Relaxed surfaces of VCu2I5 (Pm)

Miller indices refer to the conventional cell with roughly a = 10.2 Å, b = 4.1 Å, c = 12.3 Å, beta = 105.3°. A slab's termination, or an adsorbate's site, needn't be the most stable one. Unless it was free, the lattice is the bulk crystal's, which may come from another functional.

A (100) slab (4 Cu, 10 I and 2 V atoms, net moment 4.9 μB), relaxed in r2SCAN with the first 8 atoms held:
16
Lattice="4.1241 0 0 0 12.5529 0 0 0 23.5538" pbc="T T F"
I 2.062 10.566 5.852
I 0 7.009 6.982
Cu 0 11.417 6.984
Cu 2.062 8.416 7.447
I 2.062 3.444 8.38
I 0 0.057 9.162
I 2.062 8.977 10.008
V 0 2.714 10.096
Cu 0 10.383 10.675
I 0 5.296 11.309
I 2.062 2.031 11.973
I 0 11.015 13.138
V 2.062 4.604 13.184
Cu 0 8.61 13.627
I 2.062 7.268 14.213
I 0 3.894 14.917

A (100) slab with H added as an adsorbate (8 Cu, 1 H, 20 I and 4 V atoms, net moment 10.1 μB), relaxed in r2SCAN with the first 16 atoms held:
33
Lattice="8.2482 0 0 0 12.5529 0 0 0 23.5538" pbc="T T F"
I 0 3.964 6.123
I 4.124 3.964 6.123
I 2.062 7.321 6.863
I 6.186 7.321 6.863
Cu 0 8.653 7.461
Cu 4.124 8.653 7.461
V 2.062 4.657 7.865
V 6.186 4.657 7.865
I 0 11.05 7.973
I 4.124 11.05 7.973
I 2.062 2.088 9.043
I 6.186 2.088 9.043
I 0 5.304 9.756
I 4.124 5.304 9.756
Cu 0 10.404 10.452
Cu 4.124 10.404 10.452
V 0 2.737 10.967
V 4.124 2.736 10.961
I 2.04 9.097 11.294
I 6.208 9.097 11.294
I 4.124 0.105 11.843
I 0 0.081 11.864
I 2.067 3.491 12.675
I 6.181 3.491 12.675
H 0 9.594 13.745
Cu 1.69 9.121 13.945
Cu 6.558 9.121 13.945
Cu 0 11.213 14.03
Cu 4.124 11.809 14.175
I 4.124 7.991 14.46
I 0 7.296 14.747
I 2.062 11.305 15.509
I 6.186 11.305 15.509

A (100) slab with H added as an adsorbate (8 Cu, 1 H, 20 I and 4 V atoms, net moment 5.5 μB), relaxed in r2SCAN with the first 16 atoms held:
33
Lattice="8.2482 0 0 0 12.5529 0 0 0 23.5538" pbc="T T F"
I 2.062 10.566 5.852
I 6.186 10.566 5.852
I 0 7.009 6.982
I 4.124 7.009 6.982
Cu 0 11.417 6.984
Cu 4.124 11.417 6.984
Cu 2.062 8.416 7.447
Cu 6.186 8.416 7.447
I 2.062 3.444 8.38
I 6.186 3.444 8.38
I 0 0.057 9.162
I 4.124 0.057 9.162
I 2.062 8.977 10.008
I 6.186 8.977 10.008
V 0 2.714 10.096
V 4.124 2.714 10.096
Cu 0 10.39 10.664
Cu 4.124 10.389 10.669
I 4.129 5.365 11.21
I 0.002 5.318 11.285
I 2.047 2.017 12.002
I 6.206 2.021 12.004
V 2.134 4.649 13.054
V 6.122 4.655 13.06
I 0.002 11.01 13.142
I 4.127 11.001 13.147
Cu 0.007 8.603 13.616
Cu 4.128 8.602 13.655
I 2.059 7.248 14.219
I 6.198 7.251 14.224
I 0.002 3.741 14.943
I 4.126 3.89 14.898
H 0.005 4.999 15.98

A (100) slab with CO added as an adsorbate (1 C, 8 Cu, 20 I, 1 O and 4 V atoms, net moment 9.5 μB), relaxed in r2SCAN with the first 16 atoms held:
34
Lattice="8.2482 0 0 0 12.5529 0 0 0 23.5538" pbc="T T F"
I 0 3.964 6.123
I 4.124 3.964 6.123
I 2.062 7.321 6.863
I 6.186 7.321 6.863
Cu 0 8.653 7.461
Cu 4.124 8.653 7.461
V 2.062 4.657 7.865
V 6.186 4.657 7.865
I 0 11.05 7.973
I 4.124 11.05 7.973
I 2.062 2.088 9.043
I 6.186 2.088 9.043
I 0 5.304 9.756
I 4.124 5.304 9.756
Cu 0 10.404 10.452
Cu 4.124 10.404 10.452
V 0 2.718 10.953
V 4.124 2.735 10.954
I 2.062 9.015 11.128
I 6.186 9.015 11.128
I 4.124 0.087 11.832
I 0 0.079 11.874
I 2.06 3.466 12.675
I 6.188 3.467 12.675
Cu 2.045 8.555 13.706
Cu 6.203 8.554 13.706
Cu 4.123 11.559 14.082
I 0 7.119 14.167
I 4.124 7.178 14.215
Cu 8.246 12.369 14.46
I 1.996 10.783 15.139
I 6.25 10.782 15.14
C 0.001 1.383 15.405
O 0.007 2.321 16.039

A (100) slab with CO added as an adsorbate (1 C, 8 Cu, 20 I, 1 O and 4 V atoms, net moment 4.1 μB), relaxed in r2SCAN with the first 16 atoms held:
34
Lattice="8.2482 0 0 0 12.5529 0 0 0 23.5538" pbc="T T F"
I 2.062 10.566 5.852
I 6.186 10.566 5.852
I 0 7.009 6.982
I 4.124 7.009 6.982
Cu 0 11.417 6.984
Cu 4.124 11.417 6.984
Cu 2.062 8.416 7.447
Cu 6.186 8.416 7.447
I 2.062 3.444 8.38
I 6.186 3.444 8.38
I 0 0.057 9.162
I 4.124 0.057 9.162
I 2.062 8.977 10.008
I 6.186 8.977 10.008
V 0 2.714 10.096
V 4.124 2.714 10.096
Cu 0.007 10.391 10.605
Cu 4.117 10.379 10.663
I 4.052 5.274 11.096
I 0.049 5.406 11.143
I 6.173 2.034 11.846
I 2.069 2.112 11.987
V 2.155 4.803 13.103
I 0.036 10.773 13.138
I 4.26 11.066 13.097
O 2.522 6.868 13.521
V 7.798 6.044 13.73
C 1.341 6.856 13.738
Cu 2.259 10.199 14.261
Cu 0.393 8.439 14.54
I 4.091 4.142 14.819
I 6.173 7.677 14.95
I 0.234 3.847 14.962
I 1.932 9.112 16.48

A (100) slab (8 Cu, 20 I and 4 V atoms, net moment 9.7 μB), relaxed in r2SCAN with the first 16 atoms held:
32
Lattice="8.2482 0 0 0 12.5529 0 0 0 23.5538" pbc="T T F"
I 0 3.964 6.123
I 4.124 3.964 6.123
I 2.062 7.321 6.863
I 6.186 7.321 6.863
Cu 0 8.653 7.461
Cu 4.124 8.653 7.461
V 2.062 4.657 7.865
V 6.186 4.657 7.865
I 0 11.05 7.973
I 4.124 11.05 7.973
I 2.062 2.088 9.043
I 6.186 2.088 9.043
I 0 5.304 9.756
I 4.124 5.304 9.756
Cu 0 10.404 10.452
Cu 4.124 10.404 10.452
V -0.001 2.743 10.961
V 4.126 2.743 10.96
I 2.063 9.027 11.167
I 6.185 9.028 11.167
I 0.001 0.084 11.842
I 4.125 0.087 11.844
I 2.062 3.471 12.676
I 6.187 3.472 12.678
Cu 2.062 8.54 13.743
Cu 6.187 8.539 13.742
Cu 0 11.553 14.076
Cu 4.124 11.558 14.079
I 0 7.137 14.231
I 4.125 7.147 14.252
I 2.063 10.76 15.254
I 6.186 10.76 15.254

A (100) slab with CO added as an adsorbate (1 C, 8 Cu, 20 I, 1 O and 4 V atoms, net moment 9.7 μB), relaxed in r2SCAN with the first 16 atoms held:
34
Lattice="8.2482 0 0 0 12.5529 0 0 0 23.5538" pbc="T T F"
I 0 3.964 6.123
I 4.124 3.964 6.123
I 2.062 7.321 6.863
I 6.186 7.321 6.863
Cu 0 8.653 7.461
Cu 4.124 8.653 7.461
V 2.062 4.657 7.865
V 6.186 4.657 7.865
I 0 11.05 7.973
I 4.124 11.05 7.973
I 2.062 2.088 9.043
I 6.186 2.088 9.043
I 0 5.304 9.756
I 4.124 5.304 9.756
Cu 0 10.404 10.452
Cu 4.124 10.404 10.452
V 4.125 2.72 10.937
V 8.245 2.62 10.961
I 2.064 9.021 11.14
I 6.186 9.016 11.135
I 0.023 0.087 11.887
I 4.132 0.076 11.853
I 6.213 3.457 12.65
I 2.048 3.443 12.667
Cu 2.137 8.548 13.743
Cu 6.124 8.554 13.741
I 4.132 7.038 14.139
I 0.004 7.13 14.252
Cu 0.009 9.73 14.353
Cu 4.12 12.368 14.4
I 2.172 10.744 15.222
I 6.094 10.755 15.209
C 4.131 1.333 15.419
O 4.136 2.253 16.078

A (100) slab (8 Cu, 20 I and 4 V atoms, net moment 9.8 μB), relaxed in r2SCAN with the first 16 atoms held:
32
Lattice="8.2482 0 0 0 12.5529 0 0 0 23.5538" pbc="T T F"
I 0 3.964 6.123
I 4.124 3.964 6.123
I 2.062 7.321 6.863
I 6.186 7.321 6.863
Cu 0 8.653 7.461
Cu 4.124 8.653 7.461
V 2.062 4.657 7.865
V 6.186 4.657 7.865
I 0 11.05 7.973
I 4.124 11.05 7.973
I 2.062 2.088 9.043
I 6.186 2.088 9.043
I 0 5.304 9.756
I 4.124 5.304 9.756
Cu 0 10.404 10.452
Cu 4.124 10.404 10.452
V 4.124 2.737 10.946
V 0 2.62 10.965
I 2.064 9.02 11.151
I 6.185 9.02 11.151
I 4.124 0.069 11.841
I -0.001 0.09 11.892
I 2.036 3.456 12.655
I 6.212 3.456 12.655
Cu 2.132 8.518 13.744
Cu 6.116 8.518 13.745
Cu 4.124 11.315 13.966
I 4.124 7.035 14.212
I 0 7.053 14.178
Cu 0 9.625 14.367
I 2.083 10.732 15.303
I 6.166 10.732 15.303
